Relaxed crystal structures

AgNiCl4 (P2/m), relaxed in r2SCAN+rVV10:
{"group": "P2/m", "cell": {"a": 6.561, "b": 3.503, "c": 6.121, "beta": 113.96}, "sites": [["Ag", "1a", 0, 0, 0], ["Ni", "1e", 0.5, 0.5, 0], ["Cl", "2n", 0.2737, 0.5, 0.2299], ["Cl", "2m", 0.2804, 0, 0.7499]]}

AgGaCl5 (C2/m), relaxed in r2SCAN+rVV10:
{"group": "C2/m", "cell": {"a": 12.121, "b": 7.121, "c": 9.069, "beta": 71.21}, "sites": [["Ag", "4i", 0.0878, 0, 0.1223], ["Ga", "4i", 0.2449, 0, 0.3627], ["Cl", "4i", 0.1286, 0, 0.5999], ["Cl", "4i", 0.4226, 0, 0.3501], ["Cl", "8j", 0.1914, 0.2339, 0.232], ["Cl", "4g", 0, 0.2339, 0]]}

AgTaCl7 (C2/m), relaxed in r2SCAN+rVV10:
{"group": "C2/m", "cell": {"a": 6.371, "b": 10.567, "c": 14.949, "beta": 75.98}, "sites": [["Ag", "4i", 0.09, 0, 0.1025], ["Ta", "4i", 0.293, 0, 0.3143], ["Cl", "4g", 0, 0.1591, 0], ["Cl", "8j", 0.1958, 0.157, 0.2042], ["Cl", "8j", 0.3787, 0.1626, 0.3978], ["Cl", "4i", 0.6347, 0, 0.2106], ["Cl", "4i", 0.9311, 0, 0.3885]]}

AgAlCl5 (C2/m), relaxed in r2SCAN+rVV10:
{"group": "C2/m", "cell": {"a": 12.041, "b": 7.169, "c": 9.114, "beta": 71.27}, "sites": [["Ag", "4i", 0.0847, 0, 0.1265], ["Al", "4i", 0.2409, 0, 0.3619], ["Cl", "4i", 0.1296, 0, 0.5959], ["Cl", "4i", 0.418, 0, 0.346], ["Cl", "8j", 0.1896, 0.2313, 0.2372], ["Cl", "4g", 0, 0.232, 0]]}

Ag2Ga3Cl13 (Cm), relaxed in r2SCAN+rVV10:
{"group": "Cm", "cell": {"a": 10.442, "b": 15.923, "c": 7.186, "beta": 124.43}, "sites": [["Ag", "4b", 0, 0.1208, 0.7746], ["Ga", "4b", 0.7156, 0.1949, 0.2833], ["Ga", "2a", 0.2523, 0, 0.7014], ["Cl", "2a", 0.0196, 0, -0.0088], ["Cl", "4b", 0.289, 0.1122, 0.9154], ["Cl", "4b", 0.9542, 0.2453, 0.5411], ["Cl", "4b", 0.7042, 0.1132, 0.5272], ["Cl", "4b", 0.6932, 0.1231, 0.0177], ["Cl", "4b", 0.5573, 0.3001, 0.1684], ["Cl", "2a", 0.0005, 0, 0.4527], ["Cl", "2a", 0.3848, 0, 0.5621]]}

Ag2Ga3Cl13 (Cm), relaxed in r2SCAN+D4:
{"group": "Cm", "cell": {"a": 10.597, "b": 16.049, "c": 7.24, "beta": 124.69}, "sites": [["Ag", "4b", 0, 0.1204, 0.7746], ["Ga", "4b", 0.7181, 0.1957, 0.2859], ["Ga", "2a", 0.2489, 0, 0.7031], ["Cl", "2a", 0.0187, 0, -0.0113], ["Cl", "4b", 0.2849, 0.1113, 0.9161], ["Cl", "4b", 0.9555, 0.2442, 0.5425], ["Cl", "4b", 0.7079, 0.1147, 0.5294], ["Cl", "4b", 0.6955, 0.1246, 0.0217], ["Cl", "4b", 0.5615, 0.2998, 0.1718], ["Cl", "2a", 0.0007, 0, 0.4525], ["Cl", "2a", 0.3833, 0, 0.5717]]}
